Relaxed structures from a DFT study of CoCp(CO)2 adsorbed on β-Si3N4(0001) with 6.0 OH and 6.0 NH per nm²

They can include metastable forms and reference structures, such as a clean host or a free molecule. Learned potentials proposed many of the starting structures, and made any amorphous part.

A slab (C7CoH41N60O11Si45), relaxed in r2SCAN+rVV10 with the first 60 atoms held:
165
Lattice="13.1581 0 0 -6.5791 11.3953 0 0 0 29" pbc="T T F"
H 10.907 0.976 5
H 6.859 1.361 5
H 1.971 1.461 5
H 4.328 4.775 5
H 0.28 5.159 5
H 8.55 5.26 5
H -2.251 8.573 5
H 6.859 8.957 5
H 1.971 9.058 5
H 4.546 1.866 5.36
H -0.657 2.727 5.36
H 9.268 3.005 5.359
H -2.033 5.664 5.36
H 5.922 6.525 5.36
H 2.689 6.803 5.359
H 4.546 9.463 5.36
H -0.657 10.323 5.36
H -3.89 10.602 5.359
N 8.772 0 6.197
Si 10.487 0.212 6.197
Si 7.731 1.379 6.197
Si 1.52 2.207 6.197
N -0.203 2.392 6.197
N 4.609 2.426 6.197
N 8.752 2.779 6.197
N 2.193 3.798 6.197
Si 3.908 4.011 6.197
Si 1.152 5.177 6.197
Si 8.099 6.006 6.197
N -1.97 6.225 6.197
N 6.376 6.191 6.197
N 2.173 6.577 6.197
N -4.386 7.597 6.197
Si -2.672 7.809 6.197
Si 7.731 8.975 6.197
Si 1.52 9.804 6.197
N -0.203 9.989 6.197
N 4.609 10.023 6.197
N -4.406 10.375 6.197
N 4.386 0 7.649
N 10.985 1.02 7.649
N 1.97 1.372 7.649
N 6.782 1.406 7.649
Si 5.059 1.591 7.649
Si -1.152 2.42 7.649
Si 9.251 3.586 7.649
N -2.193 3.799 7.649
N 4.406 4.818 7.649
N 0.203 5.205 7.649
N 8.549 5.171 7.649
Si -1.52 5.389 7.649
Si 5.427 6.218 7.649
Si 2.672 7.384 7.649
N 4.386 7.597 7.649
N -2.173 8.617 7.649
N 1.97 8.969 7.649
N 6.782 9.003 7.649
Si 5.059 9.188 7.649
Si -1.152 10.017 7.649
Si -3.908 11.183 7.649
Si 10.497 0.198 9.098
Si 7.74 1.385 9.099
Si 1.505 2.208 9.101
N -0.221 2.398 9.099
N 4.618 2.414 9.101
N 8.763 2.789 9.101
N 2.188 3.797 9.114
Si 3.907 4.001 9.097
Si 1.158 5.189 9.099
Si 8.082 6.009 9.097
N -1.968 6.206 9.1
N 6.357 6.193 9.099
N 2.181 6.591 9.099
N -4.386 7.598 9.121
Si -2.665 7.795 9.098
Si 7.743 8.991 9.098
Si 1.506 9.805 9.095
N -0.219 9.993 9.098
N 4.616 10.005 9.1
N -4.389 10.39 9.102
N 2.198 11.393 9.12
N 4.38 4.818 10.54
N 8.523 5.175 10.547
N 1.945 8.972 10.547
N 6.803 9.027 10.55
N 11.005 0.993 10.55
N 1.941 1.377 10.554
N 6.804 1.403 10.557
Si 5.08 1.599 10.569
Si -1.158 2.409 10.565
Si 9.245 3.607 10.561
N 0.217 5.233 10.55
Si -1.503 5.386 10.564
Si 5.408 6.2 10.561
Si 2.667 7.399 10.561
N -2.159 8.59 10.551
Si 5.085 9.177 10.558
Si -1.166 10.005 10.559
Si -3.909 11.208 10.567
N 4.392 0.004 10.659
N 10.964 3.797 10.66
N 4.385 7.597 10.658
N 4.588 2.491 11.929
Si 10.489 0.21 12.009
Si 7.738 1.358 12.008
Si 1.548 2.221 12.028
N -0.166 2.425 11.972
N 8.767 2.731 11.976
Si 3.885 4.028 12.012
Si 1.146 5.165 12.019
Si 8.108 6.021 12.01
N -2.018 6.238 11.971
N 6.412 6.213 11.953
N 2.172 6.546 11.977
Si -2.688 7.816 12.018
Si 7.733 8.958 12.019
Si 1.541 9.816 12.005
N -0.162 10.02 11.966
N 4.574 10.027 11.966
N -4.395 10.331 11.969
N 2.185 3.81 12.136
N 2.212 11.393 12.142
N -4.385 7.599 12.152
H 9.554 2.63 12.617
H -0.47 3.14 12.634
H -2.477 5.615 12.636
H 2.949 6.439 12.63
H 4.103 9.403 12.621
H -3.63 10.251 12.637
H -0.475 10.731 12.625
H 6.067 6.857 12.662
H 4.625 1.968 12.795
H 11.862 1.411 13.214
H 8.454 4.223 13.179
H 1.877 8.043 13.243
H -1.297 8.993 13.214
H 6.019 9.565 13.224
H 1.846 0.44 13.252
O 10.963 1.05 13.327
O 6.716 1.318 13.292
O 2.019 1.389 13.346
O 4.297 4.885 13.341
O 0.174 5.126 13.328
O 8.62 5.174 13.307
H -0.569 5.746 13.262
O -2.212 8.684 13.318
O 6.754 8.937 13.325
O 2.053 8.997 13.326
H 5.243 5.045 13.442
H 7.16 1.517 14.138
O 10.683 3.676 14.837
H 2.189 11.018 14.956
C 9.796 3.12 15.314
O 6.543 4.283 15.531
C 7.334 3.476 15.744
C 8.629 0.176 15.872
H 6.416 0.323 16.084
Co 8.51 2.26 16.062
C 7.402 0.543 16.465
H 10.725 0.622 16.498
C 9.668 0.701 16.703
C 7.683 1.263 17.683
C 9.08 1.335 17.845
H 6.941 1.685 18.343
H 9.612 1.816 18.649

A slab (C7CoH41N60O11Si45), relaxed in r2SCAN+rVV10 with the first 60 atoms held:
165
Lattice="13.1581 0 0 -6.5791 11.3953 0 0 0 29" pbc="T T F"
H 10.907 0.976 5
H 6.859 1.361 5
H 1.971 1.461 5
H 4.328 4.775 5
H 0.28 5.159 5
H 8.55 5.26 5
H -2.251 8.573 5
H 6.859 8.957 5
H 1.971 9.058 5
H 4.546 1.866 5.36
H -0.657 2.727 5.36
H 9.268 3.005 5.359
H -2.033 5.664 5.36
H 5.922 6.525 5.36
H 2.689 6.803 5.359
H 4.546 9.463 5.36
H -0.657 10.323 5.36
H -3.89 10.602 5.359
N 8.772 0 6.197
Si 10.487 0.212 6.197
Si 7.731 1.379 6.197
Si 1.52 2.207 6.197
N -0.203 2.392 6.197
N 4.609 2.426 6.197
N 8.752 2.779 6.197
N 2.193 3.798 6.197
Si 3.908 4.011 6.197
Si 1.152 5.177 6.197
Si 8.099 6.006 6.197
N -1.97 6.225 6.197
N 6.376 6.191 6.197
N 2.173 6.577 6.197
N -4.386 7.597 6.197
Si -2.672 7.809 6.197
Si 7.731 8.975 6.197
Si 1.52 9.804 6.197
N -0.203 9.989 6.197
N 4.609 10.023 6.197
N -4.406 10.375 6.197
N 4.386 0 7.649
N 10.985 1.02 7.649
N 1.97 1.372 7.649
N 6.782 1.406 7.649
Si 5.059 1.591 7.649
Si -1.152 2.42 7.649
Si 9.251 3.586 7.649
N -2.193 3.799 7.649
N 4.406 4.818 7.649
N 0.203 5.205 7.649
N 8.549 5.171 7.649
Si -1.52 5.389 7.649
Si 5.427 6.218 7.649
Si 2.672 7.384 7.649
N 4.386 7.597 7.649
N -2.173 8.617 7.649
N 1.97 8.969 7.649
N 6.782 9.003 7.649
Si 5.059 9.188 7.649
Si -1.152 10.017 7.649
Si -3.908 11.183 7.649
N 8.77 -0.001 9.114
Si 10.489 0.2 9.099
Si 7.738 1.39 9.098
Si 1.505 2.211 9.095
N -0.221 2.394 9.099
N 4.614 2.409 9.101
N 8.764 2.791 9.099
N 2.193 3.8 9.117
Si 3.913 3.997 9.099
Si 1.161 5.19 9.099
Si 8.084 6.008 9.097
N -1.966 6.206 9.1
N 6.359 6.197 9.099
N 2.188 6.59 9.1
N -4.385 7.597 9.123
Si -2.664 7.795 9.099
Si 7.741 8.989 9.098
Si 1.503 9.806 9.097
N -0.222 9.994 9.102
N 4.614 10.007 9.102
N -4.392 10.388 9.101
N 1.954 1.382 10.541
N 6.798 1.43 10.55
N 4.418 4.794 10.549
N 0.221 5.231 10.549
N 8.524 5.173 10.549
N 1.94 8.973 10.549
N 6.801 9.024 10.55
N 10.985 0.996 10.551
Si 5.077 1.59 10.568
Si -1.161 2.398 10.567
Si 9.247 3.602 10.562
Si -1.499 5.378 10.56
Si 5.413 6.205 10.561
Si 2.664 7.404 10.564
N -2.161 8.59 10.552
Si 5.081 9.188 10.566
Si -1.166 10.005 10.566
Si -3.914 11.205 10.565
N 4.386 0.001 10.664
N 10.967 3.793 10.659
N 4.386 7.601 10.666
N -0.153 2.403 11.949
Si 10.469 0.226 12.019
Si 7.732 1.362 12.015
Si 1.541 2.227 12.004
N 4.573 2.447 11.974
N 8.758 2.738 11.971
Si 3.895 4.021 12.018
Si 1.148 5.157 12.019
Si 8.116 6.014 12.011
N -2.017 6.232 11.964
N 6.414 6.219 11.966
N 2.177 6.535 11.97
Si -2.682 7.812 12.015
Si 7.732 8.954 12.017
Si 1.533 9.818 12.013
N -0.173 10.017 11.977
N 4.578 10.047 11.98
N -4.405 10.331 11.97
N 8.77 0 12.119
N 2.198 3.807 12.141
N -4.382 7.595 12.157
H 4.125 1.826 12.649
H 9.524 2.655 12.639
H -2.475 5.608 12.627
H 2.951 6.434 12.627
H 6.112 6.94 12.621
H 4.093 9.427 12.629
H -0.476 10.732 12.64
H -0.529 2.971 12.702
H -3.65 10.259 12.653
H 1.88 0.457 13.233
H 5.272 5.205 13.233
H -0.556 5.768 13.241
H 1.882 8.035 13.226
H -1.299 9.006 13.213
H 6.004 9.535 13.217
O 10.857 1.088 13.349
O 6.78 1.305 13.334
O 2.081 1.405 13.301
H 6.034 1.92 13.311
H 8.442 4.243 13.261
O 4.355 4.897 13.318
O 0.175 5.136 13.328
O 8.632 5.194 13.328
O -2.199 8.654 13.327
O 6.727 8.89 13.304
O 2.063 8.986 13.315
H 11.776 1.089 13.638
O 4.322 0.177 14.799
H -4.267 7.497 14.931
O -0.001 0.328 15.179
C -3.127 11.021 15.32
C -5.672 11.109 15.544
C -4.313 8.031 15.867
Co -4.38 10.11 16.052
H 6.664 8.27 16.214
H -2.17 8.425 16.332
C 7.676 8.439 16.547
C -3.207 8.527 16.613
C -5.099 9.137 17.751
C -3.695 9.181 17.797
H 7.38 9.574 18.466
H -3.091 9.655 18.554

A slab (C7CoH41N60O11Si45), relaxed in r2SCAN+rVV10 with the first 60 atoms held:
165
Lattice="13.1581 0 0 -6.5791 11.3953 0 0 0 29" pbc="T T F"
H 10.907 0.976 5
H 6.859 1.361 5
H 1.971 1.461 5
H 4.328 4.775 5
H 0.28 5.159 5
H 8.55 5.26 5
H -2.251 8.573 5
H 6.859 8.957 5
H 1.971 9.058 5
H 4.546 1.866 5.36
H -0.657 2.727 5.36
H 9.268 3.005 5.359
H -2.033 5.664 5.36
H 5.922 6.525 5.36
H 2.689 6.803 5.359
H 4.546 9.463 5.36
H -0.657 10.323 5.36
H -3.89 10.602 5.359
N 8.772 0 6.197
Si 10.487 0.212 6.197
Si 7.731 1.379 6.197
Si 1.52 2.207 6.197
N -0.203 2.392 6.197
N 4.609 2.426 6.197
N 8.752 2.779 6.197
N 2.193 3.798 6.197
Si 3.908 4.011 6.197
Si 1.152 5.177 6.197
Si 8.099 6.006 6.197
N -1.97 6.225 6.197
N 6.376 6.191 6.197
N 2.173 6.577 6.197
N -4.386 7.597 6.197
Si -2.672 7.809 6.197
Si 7.731 8.975 6.197
Si 1.52 9.804 6.197
N -0.203 9.989 6.197
N 4.609 10.023 6.197
N -4.406 10.375 6.197
N 4.386 0 7.649
N 10.985 1.02 7.649
N 1.97 1.372 7.649
N 6.782 1.406 7.649
Si 5.059 1.591 7.649
Si -1.152 2.42 7.649
Si 9.251 3.586 7.649
N -2.193 3.799 7.649
N 4.406 4.818 7.649
N 0.203 5.205 7.649
N 8.549 5.171 7.649
Si -1.52 5.389 7.649
Si 5.427 6.218 7.649
Si 2.672 7.384 7.649
N 4.386 7.597 7.649
N -2.173 8.617 7.649
N 1.97 8.969 7.649
N 6.782 9.003 7.649
Si 5.059 9.188 7.649
Si -1.152 10.017 7.649
Si -3.908 11.183 7.649
N 8.771 0.001 9.123
Si 10.492 0.199 9.097
Si 7.74 1.392 9.098
Si 1.506 2.208 9.098
N -0.22 2.396 9.099
N 4.614 2.407 9.102
N 8.767 2.791 9.099
N 2.194 3.797 9.115
Si 3.914 3.996 9.098
Si 1.161 5.186 9.099
Si 8.082 6.008 9.098
N -1.963 6.208 9.099
N 6.357 6.196 9.1
N 2.185 6.59 9.102
N 8.771 7.596 9.118
Si -2.667 7.795 9.096
Si 7.74 8.988 9.098
Si 1.503 9.806 9.098
N -0.221 9.995 9.101
N 4.612 10.005 9.099
N -4.394 10.389 9.101
N 10.995 0.997 10.548
N 4.417 4.79 10.549
N 8.518 5.173 10.549
N -2.172 8.597 10.542
N 1.943 8.975 10.55
N 6.798 9.025 10.549
N 1.941 1.374 10.55
N 6.8 1.431 10.552
Si 5.077 1.585 10.566
Si -1.164 2.409 10.562
Si 9.25 3.61 10.56
N 0.223 5.219 10.551
Si -1.496 5.392 10.567
Si 5.414 6.202 10.564
Si 2.661 7.403 10.566
Si 5.078 9.182 10.561
Si -1.167 10 10.565
Si -3.916 11.199 10.568
N 4.386 -0.001 10.664
N -2.189 3.803 10.659
N 4.383 7.596 10.666
Si 10.471 0.223 12.011
Si 7.735 1.368 12.015
Si 1.533 2.217 12.015
N -0.172 2.418 11.971
N 4.569 2.438 11.977
N 8.771 2.734 11.963
Si 3.889 4.015 12.014
Si 1.15 5.156 12.019
Si 8.117 6.013 12.019
N 6.41 6.215 11.971
N -2.005 6.261 11.952
N 2.169 6.537 11.978
Si -2.699 7.818 12.005
Si 7.729 8.959 12.018
Si 1.537 9.816 12.017
N -0.165 10.012 11.971
N 4.566 10.042 11.966
N -4.405 10.334 11.973
N 2.193 3.797 12.122
N 8.763 7.596 12.141
N 8.772 0.004 12.156
H 4.101 1.817 12.64
H 9.541 2.647 12.625
H -0.482 3.125 12.637
H 2.946 6.432 12.631
H 6.11 6.935 12.628
H 4.094 9.419 12.622
H -3.644 10.258 12.65
H -2.338 5.648 12.691
H -0.481 10.7 12.654
H 6.005 1.969 13.204
H 8.445 4.23 13.236
H 5.259 5.208 13.228
H 1.893 8.031 13.228
H -1.336 8.995 13.239
H 6.016 9.56 13.236
H 1.899 0.467 13.314
O 10.925 1.079 13.327
O 2.056 1.422 13.335
O 6.763 1.37 13.325
H 11.842 1.391 13.26
O 4.345 4.89 13.316
O 0.209 5.067 13.35
O 8.624 5.179 13.325
O -2.257 8.696 13.303
O 6.741 8.919 13.318
O 2.095 8.979 13.306
H -0.301 5.849 13.585
O -2.305 11.281 14.764
H 2.373 11.338 14.944
O -0.287 7.478 15.208
C -1.396 10.818 15.304
C -0.209 8.574 15.564
C 1.858 11.16 15.874
H 7.124 1.549 16.073
Co 0.014 10.198 16.055
C 7.471 0.612 16.477
H 2.571 9.141 16.486
C 1.957 10.005 16.69
C 7.025 0.009 17.708
C 1.101 10.17 17.839
H 6.289 0.421 18.38
H 0.965 9.451 18.632

A slab (C7CoH41N60O11Si45), relaxed in r2SCAN+rVV10 with the first 60 atoms held:
165
Lattice="13.1581 0 0 -6.5791 11.3953 0 0 0 29" pbc="T T F"
H 10.907 0.976 5
H 6.859 1.361 5
H 1.971 1.461 5
H 4.328 4.775 5
H 0.28 5.159 5
H 8.55 5.26 5
H -2.251 8.573 5
H 6.859 8.957 5
H 1.971 9.058 5
H 4.546 1.866 5.36
H -0.657 2.727 5.36
H 9.268 3.005 5.359
H -2.033 5.664 5.36
H 5.922 6.525 5.36
H 2.689 6.803 5.359
H 4.546 9.463 5.36
H -0.657 10.323 5.36
H -3.89 10.602 5.359
N 8.772 0 6.197
Si 10.487 0.212 6.197
Si 7.731 1.379 6.197
Si 1.52 2.207 6.197
N -0.203 2.392 6.197
N 4.609 2.426 6.197
N 8.752 2.779 6.197
N 2.193 3.798 6.197
Si 3.908 4.011 6.197
Si 1.152 5.177 6.197
Si 8.099 6.006 6.197
N -1.97 6.225 6.197
N 6.376 6.191 6.197
N 2.173 6.577 6.197
N -4.386 7.597 6.197
Si -2.672 7.809 6.197
Si 7.731 8.975 6.197
Si 1.52 9.804 6.197
N -0.203 9.989 6.197
N 4.609 10.023 6.197
N -4.406 10.375 6.197
N 4.386 0 7.649
N 10.985 1.02 7.649
N 1.97 1.372 7.649
N 6.782 1.406 7.649
Si 5.059 1.591 7.649
Si -1.152 2.42 7.649
Si 9.251 3.586 7.649
N -2.193 3.799 7.649
N 4.406 4.818 7.649
N 0.203 5.205 7.649
N 8.549 5.171 7.649
Si -1.52 5.389 7.649
Si 5.427 6.218 7.649
Si 2.672 7.384 7.649
N 4.386 7.597 7.649
N -2.173 8.617 7.649
N 1.97 8.969 7.649
N 6.782 9.003 7.649
Si 5.059 9.188 7.649
Si -1.152 10.017 7.649
Si -3.908 11.183 7.649
Si 10.496 0.198 9.097
Si 7.741 1.385 9.099
Si 1.504 2.208 9.101
N -0.221 2.398 9.099
N 4.616 2.414 9.1
N 8.761 2.791 9.102
N 2.19 3.798 9.118
Si 3.909 4.002 9.098
Si 1.159 5.189 9.099
Si 8.084 6.008 9.099
N -1.968 6.205 9.099
N 6.359 6.195 9.1
N 2.185 6.59 9.098
N -4.386 7.597 9.12
Si -2.666 7.794 9.097
Si 7.742 8.99 9.099
Si 1.507 9.805 9.096
N -0.218 9.992 9.095
N 4.617 10.005 9.101
N -4.392 10.39 9.102
N 2.197 11.393 9.12
N 10.998 0.996 10.546
N 4.387 4.818 10.541
N 0.217 5.232 10.55
N -2.159 8.589 10.546
N 1.944 8.968 10.546
N 1.944 1.378 10.553
N 6.801 1.4 10.551
Si 5.079 1.595 10.566
Si -1.161 2.408 10.565
Si 9.238 3.602 10.569
N 8.523 5.176 10.552
Si -1.505 5.383 10.563
Si 5.412 6.204 10.562
Si 2.671 7.4 10.56
N 6.804 9.025 10.553
Si 5.084 9.187 10.567
Si -1.167 10.005 10.551
Si -3.91 11.208 10.567
N 4.39 0.001 10.656
N 10.96 3.796 10.666
N 4.39 7.602 10.665
N 4.595 2.487 11.929
Si 10.478 0.224 12.011
Si 7.728 1.351 12.008
Si 1.553 2.219 12.028
N -0.159 2.427 11.965
N 8.743 2.728 11.971
Si 3.892 4.024 12.012
Si 1.15 5.161 12.017
Si 8.115 6.016 12.019
N -2.016 6.239 11.97
N 6.412 6.214 11.968
N 2.181 6.537 11.973
Si -2.687 7.819 12.014
Si 7.734 8.959 12.02
Si 1.537 9.807 12.01
N -0.169 10.018 11.96
N 4.578 10.047 11.97
N -4.399 10.333 11.971
N 2.192 3.808 12.148
N -4.382 7.599 12.145
N 2.202 11.386 12.15
H -0.465 3.14 12.627
H -2.489 5.62 12.628
H 2.964 6.421 12.618
H 6.099 6.916 12.637
H -3.633 10.256 12.639
H -0.469 10.768 12.582
H 9.499 2.664 12.652
H 4.145 9.43 12.657
H 4.652 1.972 12.798
H -1.283 9.019 13.146
H 11.844 1.431 13.219
H -0.574 5.763 13.219
H 1.87 7.991 13.158
H 1.838 0.442 13.262
O 10.93 1.112 13.305
O 6.702 1.285 13.294
O 2.022 1.39 13.348
O 4.342 4.89 13.325
O 0.166 5.141 13.32
H 5.269 5.17 13.264
O 8.649 5.215 13.336
O -2.189 8.691 13.305
O 2.011 8.945 13.313
O 6.768 8.909 13.335
H 6.057 9.565 13.317
H 8.427 4.274 13.353
H 7.13 0.918 14.093
H -0.937 10.694 15.074
O 3.992 10.216 15.238
O 9.062 2.746 15.335
C 3.037 10.758 15.571
C 8.719 1.7 15.674
C -0.345 10.807 15.968
H 0.736 8.868 16.119
Co 8.191 0.139 16.151
C 0.512 9.835 16.54
H 5.771 1.492 16.634
C 6.287 0.56 16.809
C 1.04 10.357 17.775
C 7.12 0.265 17.942
H 1.726 9.844 18.43
H 7.35 0.943 18.748

A slab (H36N60O9Si45), relaxed in r2SCAN+rVV10 with the first 60 atoms held:
150
Lattice="13.1581 0 0 -6.5791 11.3953 0 0 0 25" pbc="T T F"
H 10.907 0.976 5
H 6.859 1.361 5
H 1.971 1.461 5
H 4.328 4.775 5
H 0.28 5.159 5
H 8.55 5.26 5
H -2.251 8.573 5
H 6.859 8.957 5
H 1.971 9.058 5
H 4.546 1.866 5.36
H -0.657 2.727 5.36
H 9.268 3.005 5.359
H -2.033 5.664 5.36
H 5.922 6.525 5.36
H 2.689 6.803 5.359
H 4.546 9.463 5.36
H -0.657 10.323 5.36
H -3.89 10.602 5.359
N 8.772 0 6.197
Si 10.487 0.212 6.197
Si 7.731 1.379 6.197
Si 1.52 2.207 6.197
N -0.203 2.392 6.197
N 4.609 2.426 6.197
N 8.752 2.779 6.197
N 2.193 3.798 6.197
Si 3.908 4.011 6.197
Si 1.152 5.177 6.197
Si 8.099 6.006 6.197
N -1.97 6.225 6.197
N 6.376 6.191 6.197
N 2.173 6.577 6.197
N -4.386 7.597 6.197
Si -2.672 7.809 6.197
Si 7.731 8.975 6.197
Si 1.52 9.804 6.197
N -0.203 9.989 6.197
N 4.609 10.023 6.197
N -4.406 10.375 6.197
N 4.386 0 7.649
N 10.985 1.02 7.649
N 1.97 1.372 7.649
N 6.782 1.406 7.649
Si 5.059 1.591 7.649
Si -1.152 2.42 7.649
Si 9.251 3.586 7.649
N -2.193 3.799 7.649
N 4.406 4.818 7.649
N 0.203 5.205 7.649
N 8.549 5.171 7.649
Si -1.52 5.389 7.649
Si 5.427 6.218 7.649
Si 2.672 7.384 7.649
N 4.386 7.597 7.649
N -2.173 8.617 7.649
N 1.97 8.969 7.649
N 6.782 9.003 7.649
Si 5.059 9.188 7.649
Si -1.152 10.017 7.649
Si -3.908 11.183 7.649
Si 10.496 0.198 9.098
Si 7.74 1.386 9.099
Si 1.506 2.208 9.101
N -0.221 2.397 9.099
N 4.618 2.413 9.101
N 8.762 2.79 9.101
N 2.19 3.798 9.116
Si 3.91 4.001 9.098
Si 1.16 5.189 9.098
Si 8.082 6.008 9.098
N -1.969 6.205 9.099
N 6.357 6.196 9.1
N 2.183 6.592 9.099
N -4.387 7.597 9.12
Si -2.667 7.794 9.097
Si 7.742 8.99 9.098
Si 1.507 9.805 9.096
N -0.218 9.992 9.097
N 4.616 10.006 9.101
N -4.39 10.389 9.102
N 2.196 11.394 9.121
N 11 0.995 10.549
N 4.388 4.816 10.54
N 0.217 5.23 10.548
N 8.52 5.173 10.549
N -2.162 8.589 10.547
N 1.948 8.973 10.547
N 1.946 1.377 10.552
N 6.801 1.407 10.557
Si 5.076 1.595 10.569
Si -1.157 2.407 10.565
Si 9.243 3.605 10.562
Si -1.502 5.385 10.563
Si 5.41 6.204 10.561
Si 2.667 7.4 10.563
N 6.802 9.026 10.55
Si 5.083 9.184 10.563
Si -1.165 10.001 10.556
Si -3.909 11.206 10.567
N 4.392 0 10.659
N 10.964 3.796 10.665
N 4.387 7.601 10.663
N 4.591 2.487 11.932
Si 10.483 0.22 12.014
Si 7.736 1.355 12.005
Si 1.554 2.218 12.027
N -0.159 2.422 11.967
N 8.759 2.73 11.974
Si 3.889 4.027 12.013
Si 1.148 5.161 12.017
Si 8.112 6.017 12.015
N -2.015 6.242 11.968
N 6.411 6.217 11.964
N 2.172 6.542 11.974
Si -2.69 7.819 12.014
Si 7.734 8.957 12.018
Si 1.542 9.811 12.009
N -0.163 10.009 11.961
N 4.576 10.04 11.972
N -4.397 10.329 11.968
N 2.19 3.808 12.142
N -4.386 7.596 12.147
N 2.205 11.393 12.151
H 9.543 2.631 12.619
H -0.462 3.137 12.628
H -2.48 5.621 12.63
H 2.946 6.438 12.63
H 6.094 6.912 12.638
H 4.111 9.419 12.633
H -3.637 10.257 12.643
H -0.488 10.721 12.613
H 4.598 1.958 12.796
H 11.847 1.414 13.242
H 8.436 4.231 13.226
H -0.562 5.765 13.242
H 1.875 8.038 13.248
H -1.303 8.984 13.231
H 1.84 0.447 13.278
O 10.933 1.093 13.32
O 6.716 1.315 13.302
O 2.03 1.394 13.346
O 4.329 4.896 13.324
O 0.164 5.127 13.319
H 5.26 5.161 13.29
O 8.632 5.178 13.316
O -2.222 8.684 13.318
O 6.756 8.919 13.324
O 2.055 8.99 13.325
H 6.032 9.561 13.253
H 7.143 1.045 14.12
